Relaxed structures: amorphous Hf83Sc17 oxide

A learned potential made each cell by melting and quenching, and DFT then relaxed it at 0 K.

A cell of the glass, with its volume free (Hf29O67Sc6), relaxed in r2SCAN+rVV10:
102
Lattice="10.8601 0 0 0 10.8601 0 0 0 10.8601" pbc="T T T"
O 9.112 1.683 0.048
Sc 5.202 3.447 0.008
O 1.479 5.163 0.148
O 6.941 4.337 0.166
O 2.499 7.577 0.213
O 7.874 6.805 0.308
Hf 3.658 0.777 0.368
O 2.267 10.036 0.548
Hf 2.185 3.429 0.998
O 3.891 5.022 0.992
O 6.118 9.928 1.01
O 1.833 1.462 1.134
Hf 0.737 7.027 1.081
Hf 6.415 7.983 1.08
Hf 8.514 5.117 1.273
O 4.09 2.599 1.455
Hf 9.631 1.851 1.904
O 0.202 3.313 1.88
O 8.078 0.352 2.052
O 10.269 5.803 2.053
O 4.027 0.252 2.294
O 5.224 7.107 2.346
O 0.294 8.593 2.306
Hf 1.705 10.573 2.433
O 8.374 3.312 2.495
O 10.611 0.279 2.659
O 7.836 8.378 2.74
O 7.357 5.669 2.926
O 1.877 6.366 2.903
O 2.452 3.93 3.042
Hf 3.935 5.705 2.98
Sc 6.092 10.73 2.954
Hf 9.223 9.775 3.345
Hf 3.866 2.132 3.435
O 5.06 4.15 3.435
Hf 0.497 4.636 3.412
O 2.531 9.125 3.571
O 5.951 1.79 3.651
O 2.028 1.184 3.891
Hf 6.964 3.814 3.863
O 5.748 9.121 4.061
Hf 6.668 7.245 4.169
Hf 1.144 7.808 4.24
O 8.371 0.003 4.703
O 10.606 6.277 4.668
O 10.593 3.499 4.779
O 4.798 6.597 4.765
O 10.589 9.161 4.835
O 4.186 0.287 4.897
Sc 3.964 9.21 5.02
O 3.809 2.668 5.366
O 7.488 5.374 5.42
O 2.458 7.339 5.649
O 6.92 2.95 5.669
O 7.835 7.928 5.743
Sc 5.427 1.567 5.844
Hf 2.398 1.077 5.919
Hf 9.374 6.46 6.225
O 2.166 9.936 6.292
O 0.182 0.897 6.391
Sc 8.376 0.624 6.629
Hf 10.748 3.037 6.735
O 4.336 4.772 6.74
O 4.922 8.587 6.715
Hf 3.976 6.754 6.835
Hf 0.238 9.758 6.76
O 6.44 10.854 6.817
O 1.866 2.828 6.929
Hf 6.346 4.441 6.947
O 8.937 2.422 7.24
O 10.492 7.773 7.187
O 10.253 5.019 7.284
Hf 6.814 8.654 7.434
O 3.808 1.133 7.464
O 6.023 6.543 7.629
O 9.058 9.882 7.6
O 5.564 2.67 7.814
Hf 3.504 3.329 7.98
O 7.636 4.46 8.441
O 8.137 7.37 8.528
Hf 5.517 0.612 8.607
O 2.345 5.007 8.6
O 3.259 7.509 8.606
O 0.715 9.535 8.812
O 10.814 3.063 8.881
O 7.579 1.223 9.01
Hf 8.817 2.923 9.246
Sc 0.279 5.042 9.246
Hf 9.697 8.514 9.16
O 6.55 9.72 9.18
O 4.939 4.778 9.326
O 3.921 10.457 9.524
Hf 6.8 5.983 9.562
Hf 2.486 9.084 9.643
O 3.245 2.71 10.006
Hf 3.395 6.004 10.088
O 10.749 7.095 10.117
O 9.47 4.565 10.417
O 5.337 7.119 10.438
O 5.617 1.373 10.577
O 8.947 9.537 10.662
Hf 7.611 0.099 10.766

A cell of the glass, with its volume free (Hf29O67Sc6), relaxed in r2SCAN+rVV10:
102
Lattice="10.7995 0 0 0 10.7995 0 0 0 10.7995" pbc="T T T"
Hf 5.596 0.798 0.05
O 0.87 1.382 0.136
Hf 2.582 2.392 0.125
O 9.37 4.926 0.076
Hf 8.969 9.466 0.13
O 6.76 4.894 0.316
O 7.439 10.772 0.306
O 4.728 2.715 0.616
O 1.419 4.125 0.577
Hf 10.455 6.504 0.819
O 4.971 9.722 1.026
O 8.881 2.658 1.28
O 1.642 6.425 1.503
O 9.701 10.768 1.624
Hf 8.163 4.527 1.743
O 1.745 9.304 1.725
O 4.358 7.243 1.86
O 5.973 1.094 2.132
O 2.667 2.53 2.116
O 9.647 8.262 2.109
Sc 8.057 0.944 2.169
O 7.34 6.377 2.409
O 9.984 5.4 2.524
Hf 1.891 4.359 2.569
Hf 4.681 2.597 2.733
O 6.588 3.734 2.782
O 3.955 4.57 2.819
Hf 0.159 9.77 2.815
Hf 2.515 7.555 3.027
Hf 5.185 10.065 3.027
O 7.326 9.902 3.053
Hf 5.455 5.99 3.217
O 3.833 0.828 3.464
Hf 8.029 7.983 3.486
O 0.612 3.393 3.747
O 3.548 9.111 3.825
O 0.856 8.316 4.039
O 1.645 5.751 4.135
O 6.022 7.945 4.074
O 8.151 1.479 4.212
O 3.883 6.665 4.34
O 0.331 0.202 4.373
Hf 10.439 5.219 4.614
O 5.328 2.426 4.725
Hf 7.16 3.301 4.83
O 8.91 6.622 4.788
O 9.155 3.731 4.86
O 6.387 5.201 4.888
O 8.798 9.119 5.054
O 5.516 10.408 5.127
Hf 10.723 2.064 5.216
Sc 7.553 10.666 5.223
Hf 3.882 1.186 5.483
Hf 4.472 8.41 5.621
Sc 1.405 9.448 5.652
O 1.852 1.705 5.858
O 3.353 3.892 6.016
Hf 2.828 5.857 6.001
O 2.495 7.856 6.142
O 3.209 10.208 6.216
O 0.038 6.27 6.373
O 0.422 3.744 6.456
Hf 9.295 7.684 6.522
O 4.648 6.491 6.646
O 7.154 3.273 6.791
Sc 6.494 5.881 6.766
O 7.202 7.846 6.829
O 9.79 1.228 6.88
O 10.697 9.104 6.934
O 7.303 0.226 7.228
Hf 2.301 3.044 7.419
O 3.855 1.556 7.541
O 4.855 8.944 7.526
O 2.061 5.281 7.852
Hf 10.567 4.992 8.024
O 8.852 6.185 7.963
Hf 7.941 2.021 8.085
Hf 6.739 9.259 8.255
Hf 3.626 10.415 8.3
Hf 10.396 10.565 8.306
O 1.58 10.798 8.472
O 6.328 5.172 8.588
O 9.192 3.559 8.707
O 8.712 9.344 8.799
O 0.904 3.426 9.085
O 5.488 10.525 9.2
O 3.4 3.574 9.358
O 9.332 1.133 9.516
O 6.46 2.308 9.51
Sc 7.773 6.125 9.737
O 0.464 6.23 9.686
O 6.415 7.86 9.822
O 3.145 8.853 9.8
Hf 5.397 4.071 9.902
Hf 2.255 5.331 9.871
O 10.798 9.559 10.165
O 3.449 0.671 10.331
O 4.105 5.95 10.27
Hf 10.15 2.728 10.414
O 8.897 7.456 10.744
Sc 1.79 10.165 10.678
Hf 4.64 7.954 10.778

A cell of the glass, with its volume free (Hf29O67Sc6), relaxed in r2SCAN+rVV10:
102
Lattice="10.7054 0 0 0 10.7054 0 0 0 10.7054" pbc="T T T"
Hf 5.831 6.632 0.236
Sc 3.117 4.614 0.427
Hf 1.523 9.328 0.356
Hf 10.521 4.849 0.508
Hf 9.257 8.059 0.698
O 1.092 3.171 1.131
O 4.625 0.733 1.18
O 9.07 3.686 1.312
O 4.151 6.171 1.471
O 5.488 8.396 1.542
O 7.765 1.218 1.584
Hf 6.457 10.179 1.589
O 0.406 8.146 1.741
O 0.791 0.108 1.802
O 9.396 6.217 1.811
O 8.149 9.14 1.813
O 1.194 5.431 1.923
O 2.839 9.161 1.861
Sc 10.047 1.564 1.955
O 6.62 5.719 1.957
O 3.626 3.705 2.128
Sc 4.454 1.838 2.796
Hf 8.148 4.752 2.772
Hf 4.934 5.066 3.015
O 5.992 3.243 3.078
Hf 1.781 3.688 3.228
Hf 4.196 8.433 3.18
Hf 1.298 9.559 3.278
O 5.803 0.283 3.358
O 0.07 2.766 3.435
Hf 0.144 6.666 3.372
O 2.58 1.78 3.487
O 9.244 0.742 3.596
Sc 7.411 1.616 3.615
O 2.11 7.637 3.864
O 10.343 8.548 4.106
O 8.314 3.33 4.207
O 4.408 6.736 4.212
O 9.106 5.788 4.325
O 3.472 9.985 4.365
O 1.108 5.212 4.464
O 3.522 4.381 4.572
O 5.924 8.711 4.582
O 6.418 5.212 4.808
O 0.914 10.671 4.936
Sc 10.267 1.617 4.993
O 4.598 1.874 5.23
O 7.206 0.737 5.39
Hf 2.595 1.096 5.401
Hf 2.565 6.255 5.453
Hf 5.384 10.505 5.606
O 1.38 2.598 5.864
Hf 5.081 3.79 5.861
Hf 8.343 4.57 5.863
Hf 5.955 7.195 5.929
O 0.769 7.239 6.128
Hf 10.49 9.023 6.062
O 9.448 2.888 6.41
O 4.493 5.875 6.465
O 9.578 0.127 6.609
O 6.853 3.154 6.659
O 3.582 0.24 6.895
O 4.89 8.773 6.901
Hf 7.939 1.313 7.154
O 1.894 5.059 7.216
O 7.144 5.626 7.226
O 7.288 8.102 7.295
O 1.169 9.758 7.346
Hf 0.39 3.636 7.404
O 9.767 5.353 7.361
O 2.797 7.33 7.389
O 6.204 0.245 7.568
O 4.634 3.851 7.814
O 9.879 8.153 7.875
Hf 3.078 9.279 7.974
O 0.52 1.75 8.199
Hf 0.872 6.799 8.235
Hf 3.814 5.747 8.423
Hf 8.388 6.736 8.465
O 8.184 2.789 8.749
Hf 6.199 9.224 8.725
Hf 10.49 10.596 8.677
O 8.47 0.159 8.798
Hf 6.49 3.95 8.818
O 5.068 7.34 9.143
O 0.347 3.923 9.445
O 1.816 8.242 9.425
O 4.327 9.896 9.38
O 2.239 5.726 9.675
O 1.761 0.176 9.775
O 7.367 5.467 9.843
O 10.067 6.484 9.901
Sc 4.555 1.163 10.028
O 7.551 7.972 10.027
Hf 1.253 2.14 10.113
O 6.104 2.476 10.101
O 3.162 2.699 10.079
O 4.878 4.972 10.053
Hf 7.948 1.467 10.294
O 10.266 9.394 10.33
O 6.565 10.576 10.314
O 10.008 1.368 10.552

A cell of the glass, with its volume free (Hf29O67Sc6), relaxed in r2SCAN+rVV10:
102
Lattice="10.659 0 0 0 10.659 0 0 0 10.659" pbc="T T T"
O 2.858 4.257 0.225
O 3.274 0.843 0.399
Hf 2.658 7.38 0.452
Sc 10.041 7.316 0.606
O 9.847 2.956 0.701
Hf 0.696 4.375 0.719
O 9.486 5.357 0.788
O 7.376 9.312 0.834
O 9.172 0.508 0.884
O 5.607 0.642 1.012
O 7.387 2.453 0.977
O 6.96 5.294 1.113
O 4.9 3.497 1.268
O 1.25 6.319 1.404
O 4.517 6.324 1.409
Hf 6.426 7.46 1.415
Hf 2.921 2.563 1.471
O 10.497 8.937 1.761
Hf 4.05 10.166 1.77
O 8.388 7.393 2.05
O 2.477 8.643 2.206
Sc 9.101 1.916 2.402
Hf 8.688 9.594 2.402
Hf 6.006 2.099 2.528
O 1.335 3.441 2.48
O 5.438 8.857 2.542
O 2.478 0.733 2.721
Hf 8.307 5.41 3
O 7.485 0.743 3.05
Hf 4.872 4.961 3.071
O 10.401 5.671 3.245
Hf 1.053 9.974 3.193
O 10.094 0.403 3.316
O 3.997 2.928 3.34
O 4.866 0.575 3.448
O 6.644 3.825 3.391
O 6.336 6.398 3.396
Hf 1.383 6.849 3.46
O 9.222 3.542 3.572
O 3.037 5.608 3.632
O 0.17 8.371 4.243
O 7.945 9.042 4.266
Hf 0.324 4.006 4.435
Hf 6.015 9.801 4.48
Hf 3.255 1.562 4.704
O 8.464 6.406 4.772
O 2.627 7.821 4.848
O 1.719 10.519 5.09
O 1.422 2.419 5.179
O 4.925 5.192 5.331
O 1.15 5.745 5.261
O 5.301 8.198 5.402
Hf 6.525 6.603 5.543
Hf 9.36 8.116 5.617
O 4.18 10.623 5.654
Hf 3.088 5.998 5.817
O 4.347 2.503 6.106
O 6.673 10.596 6.173
O 10.111 4.233 6.289
Hf 2.9 9.192 6.262
Sc 0.446 0.979 6.446
O 9.236 1.779 6.416
O 7.286 4.936 6.647
O 9.624 9.876 6.695
O 7.768 7.692 6.911
Sc 5.462 3.963 7.081
O 6.753 2.386 7.225
O 2.345 4.67 7.223
O 10.554 7.439 7.18
Sc 5.082 0.922 7.301
Hf 8.531 3.511 7.312
O 3.124 7.398 7.292
Hf 8.059 0.507 7.431
Sc 0.394 5.501 7.549
O 5.643 6.479 7.56
O 1.52 9.879 7.621
O 4.151 9.664 8.002
O 0.682 2.003 8.176
O 3.322 1.489 8.39
Hf 7.608 6.493 8.532
Hf 4.636 7.792 8.644
Hf 10.488 8.985 8.637
O 9.067 5.037 8.653
O 6.471 0.323 8.822
Hf 2.377 3.359 8.828
O 4.364 3.852 8.804
O 8.599 2.369 9.142
O 9.1 10.488 9.088
O 6.684 4.64 9.297
O 0.835 4.693 9.368
Hf 2.745 10.542 9.353
O 9.053 7.691 9.524
O 3.642 6.41 9.659
O 1.072 7.846 9.941
Hf 10.36 1.437 9.963
O 6.215 7.259 9.971
O 0.831 10.408 9.978
Hf 4.947 4.935 10.442
O 3.814 9.005 10.515
Hf 7.293 0.482 10.615
O 1.421 2.419 10.615
Hf 8.185 4.031 10.556

A cell of the glass, with its volume free (Hf29O67Sc6), relaxed in r2SCAN+rVV10:
102
Lattice="10.8057 0 0 0 10.8057 0 0 0 10.8057" pbc="T T T"
O 8.967 6.141 0.097
Hf 8.969 10.56 0.095
O 2.687 0.312 0.348
Sc 5.108 5.858 0.564
O 5.245 10.202 0.918
Hf 9.329 4.218 1.005
Hf 1.723 4.075 1.062
Sc 10.731 7.056 1.15
O 4.208 7.729 1.166
Hf 4.324 1.191 1.438
O 0.032 2.861 1.406
O 6.644 6.997 1.538
O 7.71 9.351 1.478
O 3.227 2.853 1.64
O 1.675 6.115 1.636
Hf 1.276 10.531 1.671
O 9.867 0.043 1.908
Hf 5.713 8.706 2.199
O 8.386 3.08 2.288
O 10.199 5.402 2.441
O 4.212 5.377 2.485
O 1.583 8.735 2.572
Hf 3.048 7.117 2.675
O 3.145 0.163 2.764
O 5.374 2.455 2.769
O 9.972 8.187 2.785
Hf 9.888 1.984 3.063
O 1.81 4.021 3.228
O 0.863 0.889 3.32
Hf 8.641 9.598 3.294
Hf 3.812 3.703 3.519
O 5.805 10.516 3.459
O 8.332 0.793 3.711
O 4.471 8.25 3.739
Hf 6.524 1.515 4.107
O 7.2 8.46 4.135
Hf 0.335 4.997 4.308
Hf 0.442 8.206 4.39
O 1.911 6.769 4.473
Hf 2.497 0.538 4.618
O 10.004 3.318 4.676
O 4 1.969 5.028
O 4.382 4.742 5.186
O 10.118 6.619 5.176
Hf 5.565 9.243 5.197
O 9.621 9.265 5.207
O 7.09 3.092 5.335
O 1.428 9.692 5.42
O 1.257 1.535 5.822
O 1.623 4.538 5.755
O 6.306 0.465 5.858
O 6.767 6.382 5.997
Sc 8.396 7.531 5.973
O 3.865 10.364 5.973
O 9.162 0.962 6.121
O 4.479 7.873 6.349
Hf 6.024 4.565 6.376
Sc 3.047 5.869 6.387
Hf 8.848 2.989 6.536
Hf 0.095 0.069 6.703
O 6.937 8.944 6.777
Hf 4.573 1.285 7.049
Sc 1.281 3.185 7.182
Hf 7.81 10.796 7.386
O 10.242 4.088 7.517
O 7.75 4.448 7.526
Hf 3.18 9.039 7.483
O 4.841 5.585 7.733
O 2.282 7.282 7.728
O 5.408 3.035 7.789
O 2.983 2.224 7.871
Hf 6 7.268 7.888
O 0.335 1.526 8.139
O 8.117 1.918 8.082
O 2.425 4.712 8.092
O 8.121 7.026 8.143
O 1.361 9.898 8.088
O 9.51 9.957 8.079
O 6.095 0.617 8.305
O 3.634 0.012 8.548
O 10.662 6.735 8.519
Hf 9.171 5.349 8.777
O 4.676 8.614 8.802
Sc 0.027 8.688 9.133
Hf 3.843 3.689 9.241
Hf 1.845 0.936 9.375
Hf 1.645 6.161 9.38
Hf 6.83 2.593 9.558
O 7.248 9.508 9.691
O 6.162 6.769 9.844
Hf 5.318 10.298 9.759
O 8.408 3.83 10.039
O 2.148 2.82 10.137
O 4.937 1.636 10.304
O 5.579 4.116 10.309
O 0.323 4.949 10.476
O 3.188 5.219 10.526
O 1.304 7.832 10.451
O 0.26 10.773 10.496
O 7.695 1.229 10.732
O 9.589 8.578 10.711
Hf 7.689 7.693 10.761
